Relaxed point defects in Ge2TeSe (Pm)

Each is one defect in a periodic cell, named by the atoms that it adds and removes. Nearby atoms may have rearranged, and its site needn't be the most stable one. Unless it was free, the lattice is the bulk crystal's, which may come from another functional.

One interstitial C atom (CGe24Se12Te12, charge +2), loosely relaxed in r2SCAN+rVV10:
49
Lattice="4.7294 -8.0892 -5.8856 4.7294 8.0892 -5.8856 3.3687 0 11.7906" pbc="T T T"
Te 9.017 -0.045 -8.671
Ge 4.782 -7.944 -5.849
Ge 4.729 -3.962 -5.819
Ge 4.77 0.098 -5.817
Ge 8.8 0.232 -5.792
Se 6.43 -2.101 -5.676
Se 6.626 1.852 -5.738
Ge 6.487 2.076 -3.249
Ge 6.419 6.025 -3.19
Ge 6.48 -6.23 -3.146
Ge 6.469 -2.056 -3.117
Te 4.247 4.012 -2.856
Te 8.507 3.975 -2.904
Te 4.317 -4.112 -2.834
Te 4.299 -0.067 -2.791
Te 8.542 -0.106 -2.772
Te 8.507 -4.052 -2.681
Ge 4.182 4.018 -0.057
Ge 8.623 4.194 0.01
Ge 4.301 -3.975 0.069
Ge 4.2 0.076 0.062
Se 5.914 -6.067 0.244
Ge 8.308 -3.839 0.221
Se 6.111 -2.146 0.2
Se 1.597 -1.942 0.169
Ge 8.399 0.241 0.16
Se 1.835 1.932 0.218
Se 5.915 1.954 0.22
Se 10.233 2.029 0.223
Se 5.95 5.888 0.237
Se 9.977 -1.912 0.452
Ge 5.499 5.936 2.602
Ge 5.919 -6.089 2.807
Ge 6.115 -2.042 2.787
Ge 5.954 2.022 2.789
Ge 10.484 1.995 2.774
Te 8.25 4.018 2.914
Ge 10.187 -1.993 2.977
Te 8.07 -4.18 3.135
Te 3.85 -0.07 3.073
Te 8.039 0.026 3.116
C 7.198 5.847 3.607
Ge 7.476 4.885 5.463
Ge 3.955 0 5.912
Se 5.761 -2.098 5.993
Se 5.627 1.896 6.105
Ge 5.767 -2.085 8.561
Ge 5.71 1.966 8.62
Te 3.349 -0.271 9.053

One interstitial C atom (CGe24Se12Te12, charge +4), relaxed in r2SCAN+rVV10:
49
Lattice="4.7294 -8.0892 -5.8856 4.7294 8.0892 -5.8856 3.3687 0 11.7906" pbc="T T T"
Te 8.895 0.011 -8.749
Ge 4.799 -4.061 -5.779
Ge 4.696 0.161 -5.813
Ge 8.701 0.333 -5.847
Se 6.407 1.99 -5.666
Se 6.316 6.126 -5.719
Se 6.601 -2.233 -5.649
Ge 10.621 -1.475 -3.47
Ge 6.467 6.082 -3.169
Ge 6.409 -6.27 -3.128
Ge 6.593 -2.138 -3.097
Ge 6.427 2.091 -3.132
Te 4.16 -4.126 -2.89
Te 4.266 -0.205 -2.862
Te 8.436 -0.091 -2.836
Te 8.414 4.004 -2.81
Te 8.718 -4.186 -2.739
Te 4.218 3.962 -2.742
Ge 4.221 -3.983 0.035
Ge 4.382 -0.11 -0.026
Ge 8.461 4.162 0.021
Se 5.806 6.207 0.015
Ge 12.694 0.074 0.072
Ge 8.372 0.237 0.137
Se 6.167 1.728 0.1
Ge 4.097 4.327 0.084
Ge 8.693 -4.091 0.193
Se 6.021 -2.184 0.212
Se 10.148 2.062 0.226
Se 5.842 -6.02 0.258
Se 10.392 -2.203 0.282
Se 1.662 1.911 0.251
Ge 6.064 1.695 2.626
Ge 6.023 -6 2.81
Ge 6.109 -2.114 2.785
Ge 10.337 -2.101 2.796
Ge 10.338 2 2.765
Te 8.073 -4.155 3.02
Te 3.728 -0.09 3.041
Te 8.069 -0.162 3.092
C 5.829 4.86 3.184
Te 7.686 3.941 3.299
Ge 3.872 -0.021 5.919
Se 5.522 -2.08 6.033
Ge 7.872 4.384 6.093
Se 5.682 1.84 6.175
Ge 5.604 -2.086 8.625
Ge 5.705 1.878 8.723
Te 3.245 -0.027 8.931

One interstitial C atom (CGe24Se12Te12), loosely relaxed in r2SCAN+rVV10:
49
Lattice="4.7294 -8.0892 -5.8856 4.7294 8.0892 -5.8856 3.3687 0 11.7906" pbc="T T T"
Te 8.955 -0.134 -8.752
Ge 8.809 0.115 -5.877
Ge 4.718 0.085 -5.845
Se 6.304 -2.061 -5.684
Se 6.671 1.738 -5.748
Ge 6.534 -6.115 -3.413
Ge 6.565 1.909 -3.221
Ge 6.461 -2.073 -3.078
Te 4.182 4.014 -2.979
Te 4.197 -4.176 -2.872
Te 4.206 -0.014 -2.852
Te 8.487 3.914 -2.862
Te 8.41 -4.095 -2.821
Te 8.506 -0.15 -2.804
Ge 6.5 6.031 -2.849
Se 6.305 5.907 -0.179
Ge 8.089 -4.182 -0.055
Ge 4.403 4.176 -0.103
Ge 4.169 -4.027 0.003
Ge 3.95 0.378 -0.006
Se 2.022 2.081 -0.034
Ge 8.384 4.239 0.013
Se 6 -2.27 0.102
Se 1.812 -2.062 0.076
Ge 8.362 0.242 0.077
Se 5.887 -6.15 0.192
Se 10.253 1.845 0.174
Se 5.964 2.082 0.157
Se 9.754 -2.09 0.464
Ge 5.961 -2.139 2.635
Ge 10.33 1.943 2.709
Ge 6.023 -6.138 2.768
Ge 6.044 2.041 2.78
Te 3.818 -0.063 2.951
Te 7.91 -0.114 3.049
Te 8.182 3.917 2.976
Te 7.983 -4.137 3.099
Ge 10.259 -2.025 3.053
Ge 6.242 6.012 3.322
C 6.667 6.038 5.35
Ge 3.883 0.002 5.828
Ge 7.946 4.486 5.778
Ge 7.888 7.671 5.765
Ge 7.907 -3.876 5.889
Se 5.625 -2.095 6.037
Se 5.533 1.974 6.003
Ge 5.594 1.993 8.611
Ge 5.628 -2.043 8.666
Te 3.391 -0.047 8.808

One interstitial C atom (CGe24Se12Te12, charge -2), loosely relaxed in r2SCAN+rVV10:
49
Lattice="4.7294 -8.0892 -5.8856 4.7294 8.0892 -5.8856 3.3687 0 11.7906" pbc="T T T"
Te 8.839 -0.106 -8.687
Ge 8.974 0.097 -5.844
Ge 4.766 4.152 -5.846
Ge 4.626 -4.241 -5.664
Se 6.476 -2.366 -5.713
Se 6.36 1.969 -5.73
C 5.657 -5.948 -5.264
Ge 6.162 -6.045 -3.249
Ge 6.512 -2.102 -3.199
Ge 6.534 6.038 -3.201
Ge 6.443 2.02 -3.105
Te 8.452 -4.195 -2.931
Te 4.272 -0.119 -2.929
Te 4.236 3.987 -2.931
Te 8.446 -0.082 -2.85
Te 8.426 3.978 -2.763
Te 4.068 -4.073 -2.743
Se 2.536 2.053 -0.433
Ge 8.455 -3.952 0.007
Ge 4.287 0.066 -0.015
Ge 4.136 -3.936 0.119
Se 1.832 -2.146 0.138
Se 10.175 -2.122 0.149
Ge 8.371 0.119 0.057
Se 6.119 1.854 0.09
Ge 3.99 4.246 0.054
Ge 8.262 4.383 0.109
Se 5.893 -6.126 0.166
Se 6.085 -2.257 0.233
Se 10.188 1.943 0.241
Se 6.148 6.162 0.159
Ge 6.018 -6.086 2.703
Ge 10.237 -2.116 2.689
Ge 6.015 1.971 2.684
Ge 6.034 6.116 2.75
Ge 6.005 -2.073 2.784
Ge 10.187 2.017 2.828
Te 3.688 -0.036 2.935
Te 8.007 -0.117 3.049
Te 8.007 3.984 3.028
Te 8.048 -4.186 3.094
Ge 3.731 0.063 5.924
Ge 7.785 0.281 5.925
Se 5.688 1.88 5.857
Ge 7.788 -7.551 6.139
Se 5.387 -1.983 6.123
Ge 5.623 1.989 8.578
Ge 5.521 -1.958 8.717
Te 3.286 0.021 8.99

One interstitial C atom (CGe24Se12Te12, charge -1, atomic moments summing to 0.7 μB), loosely relaxed in r2SCAN+rVV10:
49
Lattice="4.7294 -8.0892 -5.8856 4.7294 8.0892 -5.8856 3.3687 0 11.7906" pbc="T T T"
Te 8.859 -0.108 -8.68
Ge 4.787 4.156 -5.86
Ge 8.982 0.111 -5.847
Ge 4.645 -4.208 -5.696
Se 6.49 -2.358 -5.712
Se 6.38 1.98 -5.722
C 5.645 -5.94 -5.297
Ge 6.137 -6.028 -3.287
Ge 6.516 -2.104 -3.196
Ge 6.527 6.043 -3.22
Ge 6.426 2.021 -3.101
Te 8.418 -4.23 -2.897
Te 4.261 -0.147 -2.896
Te 4.213 3.999 -2.903
Te 4.056 -4.089 -2.778
Te 8.45 -0.09 -2.848
Te 8.422 3.977 -2.789
Se 2.533 2.039 -0.433
Ge 8.458 -3.955 0.025
Ge 4.32 0.049 -0.013
Ge 4.137 -3.902 0.108
Se 1.846 -2.132 0.12
Ge 8.375 0.11 0.066
Se 6.124 1.844 0.091
Ge 4.005 4.236 0.058
Ge 8.275 4.381 0.094
Se 6.158 6.171 0.129
Se 5.89 -6.108 0.2
Se 6.094 -2.244 0.242
Se 10.172 -2.12 0.179
Se 10.174 1.949 0.289
Ge 5.986 -6.092 2.722
Ge 10.226 -2.104 2.709
Ge 6.013 1.975 2.685
Ge 6.04 6.115 2.71
Ge 6.023 -2.088 2.791
Ge 10.198 1.998 2.864
Te 3.68 -0.037 2.957
Te 8.021 3.968 3.036
Te 8.052 -4.202 3.094
Te 7.991 -0.119 3.066
Se 5.709 1.885 5.846
Ge 3.74 0.07 5.888
Ge 7.821 0.286 5.926
Ge 7.762 -7.556 6.13
Se 5.386 -1.982 6.108
Ge 5.65 1.984 8.549
Ge 5.465 -1.949 8.706
Te 3.247 0.011 9.012

One interstitial C atom (CGe24Se12Te12, charge +1, atomic moments summing to 0.7 μB), loosely relaxed in r2SCAN+rVV10:
49
Lattice="4.7294 -8.0892 -5.8856 4.7294 8.0892 -5.8856 3.3687 0 11.7906" pbc="T T T"
Te 8.936 -0.082 -8.746
Se 6.687 -5.371 -6.357
Ge 9.106 0.042 -5.863
Se 6.358 -1.85 -5.715
Se 6.306 2.04 -5.656
Se 6.473 5.877 -5.649
Ge 6.624 -6.419 -3.289
Ge 6.409 -1.937 -3.172
Ge 6.427 2.022 -3.092
Ge 6.506 5.918 -3.078
Te 8.322 -4.134 -2.953
Te 4.22 -4.146 -2.917
Te 8.441 -0.022 -2.872
Te 8.486 3.953 -2.855
Te 4.153 4.076 -2.908
Te 4.093 -0.003 -2.648
Ge 4.353 -4.064 -0.03
Ge 8.327 -3.802 -0.006
Ge 8.496 0.145 -0.004
Se 6.107 -2.23 0.062
Ge 8.531 4.071 0.055
Ge 4.179 4.21 0.067
Se 6.066 -6.132 0.206
Se 10.114 -1.939 0.165
Ge 0.334 -0.038 0.189
Ge 3.811 0.231 0.244
Se 10.261 2.02 0.223
Se 5.624 2.052 0.238
Se 6.13 6.204 0.213
C 1.987 1.169 0.611
Ge 6.073 -2.076 2.577
Ge 10.239 -1.965 2.715
Ge 6.045 -6.105 2.76
Ge 10.328 2.003 2.764
Ge 5.896 2.088 2.84
Ge 6.103 6.102 2.769
Te 7.982 -4.062 2.979
Te 7.996 3.979 3.017
Te 7.918 -0.012 3.056
Te 3.789 -0.225 3.204
Ge 8.067 -3.709 5.884
Ge 7.888 0.212 5.92
Se 5.592 1.956 5.937
Ge 7.993 4.023 5.93
Se 5.533 -2.09 6.118
Ge 3.874 0.012 6.061
Ge 5.601 2.065 8.51
Ge 5.598 -2.097 8.702
Te 3.333 -0.005 8.992

One interstitial C atom (CGe24Se12Te12, charge +3, atomic moments summing to 0.6 μB), loosely relaxed in r2SCAN+rVV10:
49
Lattice="4.7294 -8.0892 -5.8856 4.7294 8.0892 -5.8856 3.3687 0 11.7906" pbc="T T T"
Te 8.895 0.027 -8.735
Ge 8.719 0.326 -5.857
Ge 4.782 -4.076 -5.791
Ge 4.685 0.157 -5.814
Se 6.588 -2.232 -5.685
Se 6.391 1.996 -5.677
Se 6.316 6.098 -5.698
Ge 10.631 -1.464 -3.467
Ge 6.465 6.086 -3.156
Ge 6.45 -6.245 -3.131
Ge 6.589 -2.139 -3.125
Ge 6.431 2.097 -3.133
Te 4.194 -4.14 -2.846
Te 4.273 -0.204 -2.845
Te 8.452 -0.098 -2.838
Te 8.404 4.007 -2.819
Te 8.702 -4.188 -2.731
Te 4.229 3.972 -2.736
Ge 4.385 -0.131 -0.018
Ge 8.439 4.15 0.039
Se 5.811 6.226 0.018
Ge 4.227 -3.987 0.052
Ge 12.708 0.044 0.076
Ge 8.401 0.198 0.102
Se 6.148 1.707 0.076
Ge 4.097 4.322 0.088
Se 5.856 -6.027 0.241
Ge 8.628 -4.069 0.155
Se 6.053 -2.191 0.226
Se 1.671 1.899 0.244
Se 10.145 2.055 0.225
Se 10.34 -2.179 0.28
Ge 6.028 1.732 2.595
Ge 6.014 -5.982 2.804
Ge 6.114 -2.119 2.81
Ge 10.318 -2.072 2.786
Ge 10.333 2.017 2.761
Te 8.085 -4.167 3.075
Te 3.752 -0.097 3.053
Te 8.06 -0.13 3.083
Te 7.703 3.913 3.239
C 5.842 4.895 3.234
Ge 3.877 -0.026 5.907
Se 5.511 -2.099 6.083
Ge 7.86 4.331 6.053
Se 5.675 1.847 6.158
Ge 5.613 -2.099 8.675
Ge 5.706 1.922 8.71
Te 3.265 -0.009 8.939
